Relaxed structures from a DFT study of atomic S adsorbed on Si(111), with one H on each top Si atom

They can include metastable forms and reference structures, such as a clean host or a free molecule. Learned potentials proposed many of the starting structures, and made any amorphous part.

A slab (H18SSi54), relaxed in r2SCAN+rVV10 with the first 27 atoms held:
73
Lattice="11.531 0 0 -5.7655 9.9862 0 0 0 27" pbc="T T F"
H 1.922 1.11 5
H 5.766 1.11 5
H 9.609 1.11 5
H 0 4.438 5
H 3.844 4.438 5
H 7.687 4.438 5
H -1.922 7.767 5
H 1.922 7.767 5
H 5.766 7.767 5
Si 1.922 1.11 6.496
Si 5.766 1.11 6.496
Si 9.609 1.11 6.496
Si 0 4.438 6.496
Si 3.844 4.438 6.496
Si 7.687 4.438 6.496
Si -1.922 7.767 6.496
Si 1.922 7.767 6.496
Si 5.766 7.767 6.496
Si 0 0 7.28
Si 3.844 0 7.28
Si 7.687 0 7.28
Si -1.922 3.329 7.28
Si 1.922 3.329 7.28
Si 5.766 3.329 7.28
Si -3.844 6.657 7.28
Si 0 6.657 7.28
Si 3.844 6.657 7.28
Si 0 0.007 9.622
Si -1.921 3.325 9.624
Si 1.921 3.326 9.624
Si 0 6.643 9.63
Si 3.846 6.659 9.643
Si 7.684 6.66 9.643
Si -1.908 9.978 9.614
Si 1.908 9.977 9.615
Si 5.766 3.384 9.652
Si 0.001 2.219 10.419
Si 3.857 2.215 10.364
Si 7.676 2.213 10.363
Si -1.926 5.54 10.42
Si 1.926 5.54 10.421
Si -3.84 8.885 10.389
Si 0 8.856 10.421
Si 3.842 8.883 10.389
Si 5.766 5.618 10.551
Si 3.851 2.138 12.684
Si 7.681 2.136 12.683
Si -3.804 8.895 12.721
Si 3.803 8.894 12.722
Si 0 2.196 12.77
Si -1.937 5.507 12.771
Si 1.938 5.508 12.772
Si -0.001 8.811 12.776
Si 5.769 5.314 12.967
Si 1.958 1.103 13.484
Si 5.766 1.056 13.494
Si 9.573 1.102 13.483
Si 3.783 4.273 13.532
Si 7.752 4.27 13.53
Si 0.001 4.418 13.53
Si -1.945 7.724 13.542
Si 1.943 7.726 13.542
Si 5.765 8.432 13.864
S 5.776 6.545 14.775
H 2.018 1.101 14.976
H 5.767 1.114 14.988
H 9.514 1.1 14.975
H 3.718 4.174 15.02
H 7.816 4.168 15.018
H 0 4.421 15.025
H -1.952 7.75 15.035
H 1.953 7.751 15.035
H 5.764 9.39 15.01

A slab (H18SSi54), relaxed in r2SCAN+rVV10 with the first 27 atoms held:
73
Lattice="11.531 0 0 -5.7655 9.9862 0 0 0 27" pbc="T T F"
H 1.922 1.11 5
H 5.766 1.11 5
H 9.609 1.11 5
H 0 4.438 5
H 3.844 4.438 5
H 7.687 4.438 5
H -1.922 7.767 5
H 1.922 7.767 5
H 5.766 7.767 5
Si 1.922 1.11 6.496
Si 5.766 1.11 6.496
Si 9.609 1.11 6.496
Si 0 4.438 6.496
Si 3.844 4.438 6.496
Si 7.687 4.438 6.496
Si -1.922 7.767 6.496
Si 1.922 7.767 6.496
Si 5.766 7.767 6.496
Si 0 0 7.28
Si 3.844 0 7.28
Si 7.687 0 7.28
Si -1.922 3.329 7.28
Si 1.922 3.329 7.28
Si 5.766 3.329 7.28
Si -3.844 6.657 7.28
Si 0 6.657 7.28
Si 3.844 6.657 7.28
Si 0 0.001 9.63
Si 7.688 0 9.63
Si -1.921 3.33 9.63
Si 1.922 3.328 9.629
Si 5.766 3.329 9.628
Si -3.841 6.659 9.627
Si 0 6.658 9.631
Si 3.845 6.659 9.629
Si -1.922 9.985 9.628
Si 0.001 2.22 10.42
Si 3.845 2.218 10.412
Si 7.688 2.22 10.415
Si -1.921 5.548 10.418
Si 1.925 5.547 10.414
Si 5.768 5.549 10.409
Si -3.844 8.877 10.417
Si 0.001 8.878 10.418
Si 3.844 8.877 10.419
Si -0.001 2.221 12.772
Si 3.837 2.219 12.763
Si 7.686 2.221 12.766
Si -1.923 5.55 12.77
Si 1.915 5.553 12.766
Si 5.764 5.555 12.759
Si -3.848 8.879 12.768
Si -0.003 8.877 12.771
Si 3.843 8.878 12.771
Si 1.919 1.11 13.538
Si 5.763 1.113 13.527
Si 9.607 1.112 13.532
Si -0.003 4.439 13.537
Si 3.842 4.442 13.517
Si 7.683 4.441 13.527
Si -1.927 7.769 13.531
Si 1.921 7.771 13.535
Si 5.764 7.768 13.536
H 1.921 1.101 15.032
H 5.767 1.115 15.024
H 9.605 1.113 15.027
H -0.006 4.444 15.032
H 7.678 4.441 15.024
H -1.926 7.768 15.027
H 1.919 7.768 15.03
H 5.771 7.767 15.03
S 3.717 4.522 15.674
H 4.857 3.841 15.89
